Relaxed structures: monolayer GeS on As(0001)

The learned potential PET-MAD placed the sheet on the contact. DFT then relaxed the sheet and the contact's outer planes.

The sheet on a slab of the contact (As96Ge24S24), relaxed in r2SCAN+rVV10:
144
Lattice="3.5325 9.2134 0 -17.6624 9.2134 0 0 0 29.6607" pbc="T T F"
As -1.693 1.344 7.833
As 0.736 4.223 7.833
As -3.017 4.799 7.833
As -6.771 5.375 7.833
As -10.524 5.95 7.833
As -0.589 7.678 7.833
As -4.342 8.254 7.833
As -8.095 8.829 7.833
As -11.848 9.405 7.833
As -15.602 9.981 7.833
As -1.913 11.133 7.833
As -5.667 11.709 7.833
As -9.42 12.285 7.833
As -13.173 12.86 7.833
As -10.745 15.74 7.833
As -14.498 16.315 7.833
As 0.368 2.111 9.13
As -3.385 2.687 9.13
As -0.957 5.566 9.13
As -4.71 6.142 9.13
As -8.463 6.718 9.13
As -12.216 7.294 9.13
As 1.472 8.446 9.13
As -2.281 9.021 9.13
As -6.035 9.597 9.13
As -9.788 10.173 9.13
As -13.541 10.749 9.13
As -3.606 12.476 9.13
As -7.359 13.052 9.13
As -11.113 13.628 9.13
As -14.866 14.204 9.13
As -12.437 17.083 9.13
As 0 0 11.434
As -1.325 3.455 11.434
As -5.078 4.031 11.434
As -8.831 4.607 11.434
As 1.104 6.334 11.434
As -2.649 6.91 11.434
As -6.403 7.486 11.434
As -10.156 8.062 11.434
As -13.909 8.638 11.434
As -0.221 9.789 11.434
As -3.974 10.365 11.434
As -7.727 10.941 11.434
As -11.481 11.517 11.434
As -15.234 12.093 11.434
As -9.052 14.396 11.434
As -12.805 14.972 11.434
As -1.693 1.344 12.711
As 0.736 4.223 12.711
As -3.017 4.799 12.711
As -6.771 5.375 12.711
As -10.524 5.95 12.711
As -0.589 7.678 12.711
As -4.342 8.254 12.711
As -8.095 8.829 12.711
As -11.848 9.405 12.711
As -15.602 9.981 12.711
As -1.913 11.133 12.711
As -5.667 11.709 12.711
As -9.42 12.285 12.711
As -13.173 12.86 12.711
As -10.745 15.74 12.711
As -14.498 16.315 12.711
As 0.293 2.048 14.972
As -3.472 2.628 14.991
As -1.016 5.527 15.017
As -4.775 6.107 14.989
As -8.534 6.682 14.96
As -12.288 7.25 14.966
As 1.405 8.401 15.021
As -2.351 8.984 15.03
As -6.103 9.56 15.008
As -9.856 10.129 14.971
As -13.614 10.693 14.959
As -3.699 12.429 14.99
As -7.438 13.011 14.977
As -11.176 13.588 14.986
As -14.923 14.162 15.02
As -12.508 17.033 14.995
As -1.4 3.383 16.27
As -5.166 3.982 16.273
As 1.047 6.286 16.321
As -2.724 6.86 16.309
As -6.484 7.436 16.278
As -10.228 8.013 16.26
As -13.973 8.585 16.276
As 3.469 9.16 16.308
As -0.294 9.74 16.328
As -4.062 10.326 16.32
As -7.82 10.902 16.281
As -11.566 11.461 16.254
As -15.311 12.018 16.263
As -5.386 13.786 16.275
As -9.118 14.351 16.282
As -12.854 14.918 16.307
Ge -12.005 7.916 19.229
Ge -8.402 12.455 19.242
Ge -8.411 7.872 19.279
Ge -11.981 12.54 19.257
Ge -12.074 17.124 19.294
Ge -4.886 7.834 19.409
Ge 2.052 7.865 19.419
Ge -4.863 12.456 19.404
Ge -15.553 12.613 19.409
S -10.221 6.287 19.518
Ge -1.415 7.832 19.486
S -13.78 10.948 19.517
S -10.213 10.885 19.514
S -10.268 15.532 19.533
S 0.348 1.761 19.646
Ge -4.915 3.333 19.579
Ge -1.426 3.403 19.58
S -6.642 10.845 19.638
S -6.67 6.237 19.669
S -13.819 15.498 19.681
S -3.148 1.721 19.785
S -3.161 6.215 19.824
S 0.334 6.231 19.831
S -3.106 10.865 19.778
S -11.995 8.621 21.536
S -8.471 13.22 21.542
S -15.509 8.636 21.592
S -8.481 8.59 21.586
S -11.977 13.204 21.604
S -4.947 8.571 21.71
S 2.16 8.616 21.713
S -4.961 13.225 21.689
S -1.389 8.58 21.784
Ge -13.741 10.248 21.833
Ge -10.229 10.223 21.838
S -15.5 13.188 21.789
S -4.958 4.008 21.904
S -1.393 3.987 21.946
Ge -10.264 5.63 21.853
Ge -17.266 10.237 21.945
Ge -10.228 14.824 21.852
Ge -6.741 5.632 22.019
Ge -6.716 10.184 21.951
Ge -13.731 14.8 22
Ge -3.174 10.167 22.074
Ge 0.385 10.194 22.072
Ge -3.172 5.609 22.173
Ge 0.402 5.58 22.162

The sheet on a slab of the contact (As128Ge24S24), relaxed in r2SCAN+rVV10:
176
Lattice="3.5325 9.2134 0 -17.6624 9.2134 0 0 0 33.8764" pbc="T T F"
As 0.368 2.111 8.13
As -3.385 2.687 8.13
As -0.957 5.566 8.13
As -4.71 6.142 8.13
As -8.463 6.718 8.13
As -12.216 7.294 8.13
As 1.472 8.446 8.13
As -2.281 9.021 8.13
As -6.035 9.597 8.13
As -9.788 10.173 8.13
As -13.541 10.749 8.13
As -3.606 12.476 8.13
As -7.359 13.052 8.13
As -11.113 13.628 8.13
As -14.866 14.204 8.13
As -12.437 17.083 8.13
As 0 0 9.427
As -1.325 3.455 9.427
As -5.078 4.031 9.427
As -8.831 4.607 9.427
As 1.104 6.334 9.427
As -2.649 6.91 9.427
As -6.403 7.486 9.427
As -10.156 8.062 9.427
As -13.909 8.638 9.427
As -0.221 9.789 9.427
As -3.974 10.365 9.427
As -7.727 10.941 9.427
As -11.481 11.517 9.427
As -15.234 12.093 9.427
As -9.052 14.396 9.427
As -12.805 14.972 9.427
As -1.693 1.344 11.755
As 0.736 4.223 11.755
As -3.017 4.799 11.755
As -6.771 5.375 11.755
As -10.524 5.95 11.755
As -0.589 7.678 11.755
As -4.342 8.254 11.755
As -8.095 8.829 11.755
As -11.848 9.405 11.755
As -15.602 9.981 11.755
As -1.913 11.133 11.755
As -5.667 11.709 11.755
As -9.42 12.285 11.755
As -13.173 12.86 11.755
As -10.745 15.74 11.755
As -14.498 16.315 11.755
As 0.368 2.111 13.034
As -3.385 2.687 13.034
As -0.957 5.566 13.034
As -4.71 6.142 13.034
As -8.463 6.718 13.034
As -12.216 7.294 13.034
As 1.472 8.446 13.034
As -2.281 9.021 13.034
As -6.035 9.597 13.034
As -9.788 10.173 13.034
As -13.541 10.749 13.034
As -3.606 12.476 13.034
As -7.359 13.052 13.034
As -11.113 13.628 13.034
As -14.866 14.204 13.034
As -12.437 17.083 13.034
As 0 0 15.384
As -1.325 3.455 15.384
As -5.078 4.031 15.384
As -8.831 4.607 15.384
As 1.104 6.334 15.384
As -2.649 6.91 15.384
As -6.403 7.486 15.384
As -10.156 8.062 15.384
As -13.909 8.638 15.384
As -0.221 9.789 15.384
As -3.974 10.365 15.384
As -7.727 10.941 15.384
As -11.481 11.517 15.384
As -15.234 12.093 15.384
As -9.052 14.396 15.384
As -12.805 14.972 15.384
As -1.693 1.344 16.663
As 0.736 4.223 16.663
As -3.017 4.799 16.663
As -6.771 5.375 16.663
As -10.524 5.95 16.663
As -0.589 7.678 16.663
As -4.342 8.254 16.663
As -8.095 8.829 16.663
As -11.848 9.405 16.663
As -15.602 9.981 16.663
As -1.913 11.133 16.663
As -5.667 11.709 16.663
As -9.42 12.285 16.663
As -13.173 12.86 16.663
As -10.745 15.74 16.663
As -14.498 16.315 16.663
As -8.531 6.676 18.936
As -12.289 7.244 18.948
As -9.857 10.122 18.936
As -13.616 10.685 18.939
As -7.437 13.008 18.947
As 0.289 2.041 18.972
As -3.474 2.62 18.994
As -1.019 5.517 19.023
As -4.774 6.1 18.977
As 1.401 8.395 19.019
As -2.35 8.976 19.023
As -6.101 9.553 18.978
As -3.699 12.423 18.976
As -11.176 13.584 18.958
As -14.926 14.155 19.003
As -12.51 17.029 18.981
As -10.226 8.01 20.234
As -7.821 10.894 20.243
As -11.564 11.453 20.222
As -1.405 3.373 20.278
As -5.174 3.978 20.268
As 1.047 6.275 20.316
As -2.731 6.855 20.305
As -6.486 7.433 20.256
As -13.974 8.579 20.259
As 3.467 9.149 20.304
As -0.301 9.73 20.328
As -4.07 10.319 20.301
As -15.309 12.011 20.25
As -5.39 13.782 20.253
As -9.118 14.34 20.258
As -12.854 14.908 20.284
Ge -11.989 7.882 23.213
Ge -8.381 12.419 23.224
Ge -11.964 12.509 23.246
Ge -8.392 7.835 23.263
Ge -12.061 17.089 23.287
Ge -4.863 7.796 23.402
Ge 2.072 7.827 23.422
Ge -4.838 12.407 23.381
Ge -15.534 12.583 23.408
S -10.205 6.253 23.503
Ge -1.393 7.794 23.486
S -13.761 10.917 23.509
S -10.195 10.852 23.497
S -10.253 15.499 23.521
S 0.369 1.73 23.643
Ge -4.893 3.289 23.575
Ge -1.406 3.37 23.575
S -6.622 10.803 23.621
S -6.649 6.2 23.657
S -13.8 15.461 23.69
S -3.123 1.683 23.788
S -3.14 6.177 23.825
S 0.355 6.193 23.837
S -3.082 10.82 23.776
S -11.974 8.588 25.521
S -8.452 13.183 25.523
S -15.487 8.604 25.584
S -8.463 8.554 25.571
S -11.955 13.167 25.596
S -4.931 8.532 25.704
S 2.183 8.581 25.715
S -4.943 13.186 25.663
Ge -10.244 5.591 25.836
S -1.369 8.543 25.784
Ge -13.719 10.216 25.825
Ge -10.209 10.189 25.822
S -15.479 13.15 25.791
Ge -10.207 14.789 25.84
S -4.941 3.972 25.897
S -1.374 3.951 25.945
Ge -6.699 10.149 25.938
Ge -17.244 10.205 25.943
Ge -6.727 5.592 26.006
Ge -13.708 14.76 26.007
Ge -3.157 10.128 26.075
Ge 0.405 10.158 26.077
Ge 0.422 5.543 26.169
Ge -3.154 5.572 26.174
